Relaxed point defects in Cu2MgGeTe4 (I-4)

Each is one defect in a periodic cell, named by the atoms that it adds and removes. Nearby atoms may have rearranged, and its site needn't be the most stable one. Unless it was free, the lattice is the bulk crystal's, which may come from another functional.

One interstitial H atom (Cu12Ge6HMg6Te24, charge +1), loosely relaxed in r2SCAN:
49
Lattice="3.0517 -9.1551 -6.1139 3.0517 9.1551 -6.1139 9.1551 -3.0517 6.1139" pbc="T T T"
Cu 6.094 -3.053 -9.186
Mg 9.219 -0.073 -9.057
Cu 5.784 3.33 -8.847
Te 4.632 -4.462 -7.632
Te 7.52 -1.649 -7.587
Te 4.572 1.559 -7.568
Ge 6.203 -6.022 -6.215
Cu 3.081 -3.022 -6.128
Cu 9.154 -3.046 -6.115
Ge 6.113 0.004 -6.085
Ge 12.198 -0.025 -6.108
Cu 9.178 3.035 -6.093
Ge 6.087 6.128 -6.081
Te 4.639 -7.773 -4.851
Te 13.835 -4.664 -4.636
Te 7.76 -4.641 -4.598
Te 4.477 -1.457 -4.612
Te 10.562 -1.462 -4.618
Te 7.76 1.448 -4.616
Te 4.461 4.646 -4.622
H 3.804 -6.578 -3.863
Cu 9.176 -6.106 -3.063
Mg 12.176 -3.099 -3.091
Mg 6.106 -3.044 -3.054
Cu 3.061 0.007 -3.071
Mg 12.2 3.032 -3.069
Mg 6.125 3.057 -3.087
Cu 9.133 6.088 -3.077
Cu 9.162 -0.007 -3.05
Te 10.573 -10.791 -1.517
Te 7.728 -7.513 -1.479
Te 10.6 -4.693 -1.477
Te 1.61 -1.435 -1.526
Te 7.709 -1.426 -1.493
Te 4.534 1.407 -1.522
Te 10.603 1.417 -1.493
Te 7.688 4.688 -1.498
Te 4.531 -4.65 -1.422
Cu 12.134 6.032 -0.093
Ge 9.157 -3.05 0.005
Cu 6.127 0.009 -0.009
Cu 12.19 0.013 0.015
Ge 9.147 3.051 -0.023
Te 10.803 -7.684 1.454
Te 7.528 -4.507 1.498
Te 4.694 -1.578 1.483
Te 10.79 -1.599 1.5
Te 7.528 1.598 1.484
Mg 9.142 -0.016 3.042

One interstitial H atom (Cu12Ge6HMg6Te24, charge -1), loosely relaxed in r2SCAN:
49
Lattice="3.0517 -9.1551 -6.1139 3.0517 9.1551 -6.1139 9.1551 -3.0517 6.1139" pbc="T T T"
Cu 6.2 -2.97 -9.129
Te 4.666 -4.418 -7.624
Te 4.702 1.592 -7.631
Te 7.679 -1.642 -7.54
Cu 9.302 -3.152 -6.169
Cu 3.105 2.984 -6.162
Ge 6.093 -6.068 -6.137
Ge 6.166 -0.003 -6.123
Cu 9.117 3.058 -6.062
Ge 6.058 6.116 -6.116
Te 4.464 -1.42 -4.651
Te 4.472 -7.534 -4.64
Te 7.719 -4.611 -4.646
Te 13.94 -4.568 -4.559
Te 10.599 -1.459 -4.641
Te 7.696 1.491 -4.565
Te 4.449 4.639 -4.631
Mg 6.106 -9.144 -3.078
Cu 3.057 -6.074 -3.074
Mg 6.054 -3.052 -3.088
Mg 12.204 -3.056 -3.062
Cu 3.026 0.032 -3.092
Cu 9.135 -0.028 -3.111
Mg 12.171 3.067 -3.07
Cu 9.07 -6.07 -3.039
Mg 6.176 3.228 -2.957
Cu 9.086 6.101 -2.979
Te 10.686 1.294 -1.571
Te 4.471 1.486 -1.563
Te 10.62 -10.731 -1.53
Te 7.657 -7.505 -1.465
Te 4.483 -4.667 -1.477
Te 10.58 -4.675 -1.512
Te 1.58 -1.397 -1.525
Te 7.661 -1.423 -1.535
Te 7.89 4.546 -1.359
Cu 5.995 -0.022 -0.083
Cu 12.206 -12.155 -0.039
Ge 9.169 -9.135 -0.013
Cu 12.21 -6.077 -0.028
Ge 9.107 -3.057 -0.022
Ge 9.604 2.507 0.509
Te 10.793 -7.661 1.481
Te 7.473 -4.469 1.513
Te 4.662 -1.605 1.476
Te 10.75 -1.6 1.452
Te 7.326 1.549 1.489
H 10.392 1.561 1.464
Mg 9.144 0.112 2.961
